Relaxed structures from a DFT study of the etch step HF(g) → F (on 3 Mo) + H (on 3 Mo) (HF breaking its H-F bond) on bare Mo(110)

They can include metastable forms and reference structures, such as a clean host or a free molecule. Learned potentials proposed many of the starting structures, and made any amorphous part.

A slab (FHMo64), relaxed in r2SCAN+rVV10 with the first 32 atoms held:
66
Lattice="10.8912 0 0 -3.6304 10.2683 0 0 0 22.5" pbc="T T F"
Mo 0.908 1.284 6
Mo 3.63 1.284 6
Mo 6.353 1.284 6
Mo 9.076 1.284 6
Mo 0 3.851 6
Mo 2.723 3.851 6
Mo 5.446 3.851 6
Mo 8.168 3.851 6
Mo -0.908 6.418 6
Mo 1.815 6.418 6
Mo 4.538 6.418 6
Mo 7.261 6.418 6
Mo -1.815 8.985 6
Mo 0.908 8.985 6
Mo 3.63 8.985 6
Mo 6.353 8.985 6
Mo 0 0 8.223
Mo 2.723 0 8.223
Mo 5.446 0 8.223
Mo 8.168 0 8.223
Mo -0.908 2.567 8.223
Mo 1.815 2.567 8.223
Mo 4.538 2.567 8.223
Mo 7.261 2.567 8.223
Mo -1.815 5.134 8.223
Mo 0.908 5.134 8.223
Mo 3.63 5.134 8.223
Mo 6.353 5.134 8.223
Mo -2.723 7.701 8.223
Mo 0 7.701 8.223
Mo 2.723 7.701 8.223
Mo 5.446 7.701 8.223
Mo 6.355 8.986 10.45
Mo 0.911 1.288 10.455
Mo 3.631 1.282 10.455
Mo 6.355 1.284 10.452
Mo 9.077 1.284 10.455
Mo 2.722 3.85 10.451
Mo -0.001 3.851 10.455
Mo 5.438 3.856 10.458
Mo 8.169 3.85 10.452
Mo -0.908 6.42 10.453
Mo 1.823 6.412 10.458
Mo 4.536 6.414 10.458
Mo 7.261 6.418 10.457
Mo -1.815 8.986 10.454
Mo 0.907 8.985 10.452
Mo 3.631 8.985 10.457
Mo 5.446 0.003 12.587
Mo 8.17 0.001 12.593
Mo 1.808 2.557 12.58
Mo 4.539 2.56 12.574
Mo 7.26 2.569 12.586
Mo 9.979 2.565 12.587
Mo -1.814 5.135 12.587
Mo 0.9 5.132 12.574
Mo 3.627 5.129 12.643
Mo 6.369 5.145 12.576
Mo -2.723 7.703 12.593
Mo 0.002 7.702 12.586
Mo 2.727 7.72 12.576
Mo 5.456 7.715 12.588
Mo -0.908 10.263 12.587
Mo 7.257 10.263 12.588
H 4.331 6.135 14.778
F 3.799 5.377 15.022

A slab (FHMo64), relaxed in r2SCAN+rVV10 with the first 32 atoms held:
66
Lattice="10.8912 0 0 -3.6304 10.2683 0 0 0 22.5" pbc="T T F"
Mo 0.908 1.284 6
Mo 3.63 1.284 6
Mo 6.353 1.284 6
Mo 9.076 1.284 6
Mo 0 3.851 6
Mo 2.723 3.851 6
Mo 5.446 3.851 6
Mo 8.168 3.851 6
Mo -0.908 6.418 6
Mo 1.815 6.418 6
Mo 4.538 6.418 6
Mo 7.261 6.418 6
Mo -1.815 8.985 6
Mo 0.908 8.985 6
Mo 3.63 8.985 6
Mo 6.353 8.985 6
Mo 0 0 8.223
Mo 2.723 0 8.223
Mo 5.446 0 8.223
Mo 8.168 0 8.223
Mo -0.908 2.567 8.223
Mo 1.815 2.567 8.223
Mo 4.538 2.567 8.223
Mo 7.261 2.567 8.223
Mo -1.815 5.134 8.223
Mo 0.908 5.134 8.223
Mo 3.63 5.134 8.223
Mo 6.353 5.134 8.223
Mo -2.723 7.701 8.223
Mo 0 7.701 8.223
Mo 2.723 7.701 8.223
Mo 5.446 7.701 8.223
Mo -0.005 3.848 10.448
Mo 3.632 8.991 10.449
Mo 0.91 1.286 10.458
Mo 3.632 1.282 10.455
Mo 6.353 1.284 10.45
Mo 9.076 1.283 10.454
Mo 2.726 3.853 10.459
Mo 5.438 3.856 10.457
Mo 8.167 3.85 10.452
Mo -0.908 6.421 10.452
Mo 1.823 6.413 10.458
Mo 4.538 6.413 10.459
Mo 7.262 6.418 10.455
Mo -1.813 8.984 10.457
Mo 0.906 8.984 10.452
Mo 6.353 8.982 10.457
Mo 5.445 0 12.589
Mo 8.17 0.002 12.582
Mo 10.888 0.002 12.59
Mo -0.91 2.57 12.584
Mo 1.806 2.562 12.582
Mo 4.537 2.559 12.58
Mo 7.262 2.567 12.587
Mo -1.815 5.135 12.592
Mo 0.889 5.132 12.563
Mo 6.363 5.138 12.581
Mo -2.715 7.7 12.59
Mo 0.003 7.7 12.601
Mo 2.719 7.72 12.563
Mo 5.452 7.711 12.583
Mo -0.902 10.261 12.588
Mo 3.649 5.121 12.652
H 2.544 5.896 14.843
F 3.304 5.362 15.049
